Relaxed structures from a DFT study of the aqueous cleavage of the Si-C bond of Si(OH)2-CH2 in the ring Si(OH)2CH2(SiH2CH2)2 (a cluster model of SiC or SiCO) by F⁻; 3 further explicit waters

They can include metastable forms and fragments. Learned potentials proposed many of the starting structures.

The reactants' complex (3 C, 1 F, 18 H, 5 O and 3 Si atoms, charge -1, singlet), relaxed in B3LYP-D4 in a continuum of water:
30
pbc="F F F"
O 0.697 0.414 0.607
Si -0.336 -0.2 -0.544
O 0.45 -0.337 -1.984
C -1.794 0.932 -0.794
Si -2.861 1.157 0.731
C -3.367 -0.516 1.413
Si -1.939 -1.698 1.702
C -0.906 -1.835 0.143
F 2.875 -1.144 -1.931
O 3.805 1.253 -1.949
O 2.922 -1.388 0.705
O 2.149 2.535 -0.218
H 1.207 1.23 0.358
H 1.391 -0.694 -1.98
H -2.429 0.504 -1.591
H -1.445 1.916 -1.152
H -2.103 1.91 1.77
H -4.069 1.97 0.411
H -3.943 -0.384 2.345
H -4.045 -0.985 0.676
H -1.1 -1.202 2.828
H -2.453 -3.036 2.111
H -1.527 -2.328 -0.627
H -0.035 -2.488 0.326
H 4.729 1.219 -1.659
H 3.492 0.3 -1.954
H 2.98 -1.363 -0.284
H 2.171 -0.786 0.882
H 2.806 2.102 -0.825
H 2.679 2.941 0.484

The products' complex (3 C, 1 F, 18 H, 5 O and 3 Si atoms, charge -1, singlet), relaxed in B3LYP-D4 in a continuum of water:
30
pbc="F F F"
O 1.247 2.081 -0.98
Si 1.871 0.825 -1.719
O 2.972 -0.024 -0.818
C 0.625 -0.34 -2.466
Si -0.411 -1.348 -1.275
C -1.472 -0.287 -0.156
Si -2.395 -1.166 1.214
C -1.235 -1.829 2.524
F 2.815 1.312 -2.975
O 2.105 -0.402 1.755
O 0.919 2.035 1.605
O -1.079 3.044 -1.762
H -0.666 -1.004 2.983
H 2.701 -0.226 0.112
H 1.157 -1.05 -3.125
H -0.062 0.241 -3.107
H 0.484 -2.213 -0.455
H -1.299 -2.271 -2.039
H -0.834 0.486 0.305
H -2.204 0.241 -0.794
H -3.197 -2.286 0.641
H -3.369 -0.23 1.847
H -0.515 -2.54 2.086
H -1.791 -2.349 3.322
H 1.635 0.471 1.81
H 1.402 -1.068 1.796
H 1.47 2.734 1.986
H 1.056 2.098 0.602
H -1.736 2.408 -1.446
H -0.196 2.657 -1.472

An intermediate (3 C, 1 F, 18 H, 5 O and 3 Si atoms, charge -1, singlet), relaxed in B3LYP-D4 in a continuum of water:
30
pbc="F F F"
O -0.233 2.176 -1.445
Si 0.106 0.954 -0.299
O -1.635 0.574 -0.167
C 0.31 1.437 1.516
Si 0.736 -0.039 2.581
C -0.366 -1.492 2.155
Si -0.172 -2.116 0.387
C 0.464 -0.825 -0.818
F 1.896 1.394 -0.586
O -1.664 1.321 -3.679
O 4.073 0.079 0.182
O -2.992 -0.618 -2.118
H 0.576 2.625 -1.733
H -2.175 1.308 0.159
H 1.087 2.206 1.65
H -0.641 1.843 1.902
H 0.617 0.291 4.032
H 2.161 -0.432 2.368
H -0.186 -2.326 2.856
H -1.41 -1.165 2.3
H -1.472 -2.674 -0.082
H 0.781 -3.266 0.417
H 1.539 -0.984 -0.982
H -0.038 -1.007 -1.785
H -2.176 0.585 -3.279
H -1.143 1.665 -2.918
H 3.835 -0.331 1.027
H 3.251 0.551 -0.093
H -2.654 -1.523 -2.192
H -2.48 -0.213 -1.358

A reactant or product on its own (3 C, 12 H, 2 O and 3 Si atoms, singlet), relaxed in B3LYP-D4 in a continuum of water:
20
pbc="F F F"
O 2.852 -0.506 0.978
Si 1.213 -0.507 0.707
O 0.472 -1.653 1.661
C 0.466 1.16 1.052
Si -1.339 1.298 0.549
C -1.546 0.743 -1.23
Si -0.847 -0.956 -1.606
C 0.942 -1.05 -1.042
H 3.183 -0.092 1.79
H 0.344 -1.451 2.6
H 1.036 1.92 0.487
H 0.571 1.407 2.124
H -1.82 2.698 0.717
H -2.17 0.443 1.441
H -1.017 1.473 -1.871
H -2.613 0.778 -1.512
H -1.649 -1.994 -0.903
H -0.94 -1.247 -3.064
H 1.325 -2.076 -1.182
H 1.537 -0.388 -1.696

A reactant or product on its own (3 C, 1 F, 13 H, 2 O and 3 Si atoms, singlet), relaxed in B3LYP-D4 in a continuum of water:
22
pbc="F F F"
C 2.443 -0.481 -0.339
Si 1.653 0.456 -1.752
C -0.219 0.332 -1.769
Si -1.169 1.358 -0.528
C -0.824 0.878 1.259
Si -1.262 -0.819 1.789
O -2.868 -1.051 1.617
O -0.503 -2.038 1.002
F -0.892 -0.987 3.363
H 3.539 -0.367 -0.364
H 2.083 -0.117 0.636
H 2.212 -1.556 -0.415
H 2.188 -0.071 -3.04
H 2.047 1.892 -1.682
H -0.506 -0.729 -1.66
H -0.562 0.65 -2.77
H -2.631 1.236 -0.781
H -0.812 2.793 -0.701
H -1.376 1.583 1.908
H 0.25 1.037 1.463
H -3.259 -1.924 1.773
H 0.465 -2.077 0.991
